Relaxed crystal structures

As2O3 (P21), relaxed in HSE06+D3:
{"group": "P2_1", "cell": {"a": 8.064, "b": 4.521, "c": 8.833, "beta": 101.3}, "sites": [["As", "2a", 0.0611, 0.0057, 0.125], ["As", "2a", 0.1326, 0.3548, 0.5594], ["As", "2a", 0.3667, 1, 0.9455], ["As", "2a", 0.4268, 0.4271, 0.3749], ["O", "2a", -0.0202, 0.8815, 0.9305], ["O", "2a", 0.0732, 0.7335, 0.5346], ["O", "2a", 0.2198, 0.3124, 0.3878], ["O", "2a", 0.2796, -0.0108, 0.1172], ["O", "2a", 0.4584, 0.6007, 0.5615], ["O", "2a", 0.4283, 0.3795, 0.9586]]}

As2O3 (P321), relaxed in HSE06+D3:
{"group": "P321", "cell": {"a": 4.836, "c": 4.369}, "sites": [["As", "2d", "1/3", "2/3", 0.1978], ["O", "3e", 0.3627, 0, 0]]}

As2O3 (R3m), relaxed in HSE06+D3:
{"group": "R3m", "cell": {"a": 5.279, "c": 10.991}, "sites": [["As", "3a", 0, 0, 0.4135], ["As", "3a", 0, 0, 0.7469], ["O", "9b", 0.5, 0.5, -0.0051]]}

As2O3 (P21/c), relaxed in HSE06+D3:
{"group": "P2_1/c", "cell": {"a": 4.506, "b": 12.853, "c": 6.662, "beta": 127.73}, "sites": [["As", "4e", 0.1485, 0.1483, 0.1417], ["As", "4e", 0.2803, 0.0997, 0.7349], ["O", "4e", 0.0031, 0.6002, 0.662], ["O", "4e", 0.1372, 0.218, 0.564], ["O", "4e", 0.3188, 0.6395, 0.457]]}

As2O3 (P21/c), relaxed in HSE06+D3:
{"group": "P2_1/c", "cell": {"a": 4.506, "b": 13.593, "c": 6.706, "beta": 129.63}, "sites": [["As", "4e", 0.4488, 0.1544, 0.2345], ["As", "4e", 0.5567, 0.1061, 0.8215], ["O", "4e", 0.2773, 0.1093, 0.9242], ["O", "4e", 0.4205, 0.2192, 0.6527], ["O", "4e", 0.9786, 0.1413, 0.1364]]}

As2O3 (P-421c), relaxed in HSE06+D3:
{"group": "P-42_1c", "cell": {"a": 6.745, "c": 8.642}, "sites": [["As", "8e", 0.2807, -0.0684, 0.0866], ["O", "8e", 0.1619, 0.1681, 0.0859], ["O", "4d", 0, 0.5, 0.0174]]}

As2O3 (Cc), relaxed in HSE06+D3:
{"group": "Cc", "cell": {"a": 5.111, "b": 13.859, "c": 6.692, "beta": 137.46}, "sites": [["As", "4a", 0.1485, -0.0986, 0.0068], ["As", "4a", 0.2438, -0.14, 0.5258], ["O", "4a", -0.0245, -0.1403, 0.1476], ["O", "4a", 0.1195, -0.0256, 0.555], ["O", "4a", 0.6797, -0.1135, 0.6371]]}

As2O3 (Pnn2), relaxed in HSE06+D3:
{"group": "Pnn2", "cell": {"a": 4.544, "b": 13.708, "c": 5.081}, "sites": [["As", "4c", 0.7496, 0.1496, 0.1417], ["As", "4c", 0.2512, 0.1082, 0.7167], ["O", "4c", 0.8779, 0.1104, 0.8243], ["O", "4c", 0.2843, 0.2244, 0.5677], ["O", "4c", 0.3773, 0.1315, 0.0449]]}

As2O3 (Pna21), relaxed in HSE06+D3:
{"group": "Pna2_1", "cell": {"a": 13.722, "b": 5.147, "c": 4.508}, "sites": [["As", "4a", 0.1552, 0.2369, 0.007], ["As", "4a", 0.1068, 0.8226, 0.5079], ["O", "4a", 0.1125, -0.0758, 0.1307], ["O", "4a", 0.2191, 0.6569, 0.5452], ["O", "4a", 0.1391, 0.1409, 0.6306]]}
